Relaxed surfaces of Ta3SiC (Cmcm)

Miller indices refer to the conventional cell with roughly a = 3.3 Å, b = 10.5 Å, c = 8.3 Å. A slab's termination, or an adsorbate's site, needn't be the most stable one. Unless it was free, the lattice is the bulk crystal's, which may come from another functional.

A (001) slab (2 C, 2 Si and 6 Ta atoms), relaxed in RPBE with the first 5 atoms held:
10
Lattice="3.336 0 0 1.668 5.2697 0 0 0 21.5599" pbc="T T F"
Ta 3.336 3.881 6.373
C 3.336 0.031 6.491
Ta 1.668 1.426 7.109
Si 3.336 2.693 8.72
Ta 1.668 4.676 8.72
Ta 1.668 1.427 10.308
C 1.668 5.245 10.768
Ta 3.336 3.776 11.274
Ta 3.336 0.592 12.712
Si 1.668 2.554 12.922

A (001) slab (2 C, 2 Si and 6 Ta atoms), relaxed in RPBE with the first 5 atoms held:
10
Lattice="3.336 0 0 1.668 5.2697 0 0 0 21.5599" pbc="T T F"
Si 1.668 2.623 6.141
Ta 3.336 0.652 6.333
Ta 3.336 3.836 7.821
C 0 0 8.27
Ta 1.668 1.434 8.72
Si 3.336 2.703 10.312
Ta 1.668 4.724 10.343
Ta 1.668 1.46 11.946
C 3.336 0.066 12.57
Ta 3.336 3.913 12.674

A (001) slab with F added as an adsorbate (4 C, 1 F, 4 Si and 12 Ta atoms), relaxed in RPBE with the first 10 atoms held:
21
Lattice="1.668 5.2697 0 -6.6719 0 0 0 0 21.5599" pbc="T T F"
Si -5.004 2.623 6.141
Si -1.668 2.623 6.141
Ta -3.336 0.652 6.333
Ta 0 0.652 6.333
Ta -3.336 3.836 7.821
Ta 0 3.836 7.821
C -3.336 0 8.27
C 0 0 8.27
Ta -5.004 1.434 8.72
Ta -1.668 1.434 8.72
Si -3.339 2.714 10.346
Si 0.003 2.698 10.296
Ta -5.011 4.716 10.335
Ta -1.661 4.714 10.335
Ta -5.02 1.395 11.917
Ta -1.649 1.451 11.941
C 0.004 0.048 12.548
C -3.344 0.051 12.553
Ta -0.007 3.913 12.618
Ta -3.333 3.91 12.968
F -3.357 3.703 14.846

A (001) slab with F added as an adsorbate (4 C, 1 F, 4 Si and 12 Ta atoms), relaxed in RPBE with the first 10 atoms held:
21
Lattice="1.668 5.2697 0 -6.6719 0 0 0 0 21.5599" pbc="T T F"
Si -5.004 2.623 6.141
Si -1.668 2.623 6.141
Ta -3.336 0.652 6.333
Ta 0 0.652 6.333
Ta -3.336 3.836 7.821
Ta 0 3.836 7.821
C -3.336 0 8.27
C 0 0 8.27
Ta -5.004 1.434 8.72
Ta -1.668 1.434 8.72
Si -3.336 2.705 10.309
Si -0.001 2.708 10.316
Ta -5.003 4.704 10.336
Ta -1.669 4.717 10.33
Ta -4.99 1.407 11.896
Ta -1.683 1.455 11.924
C -0.015 0.086 12.541
C -3.326 0.063 12.556
Ta -3.31 3.926 12.674
Ta -0.024 3.927 12.682
F -5.002 2.738 13.748
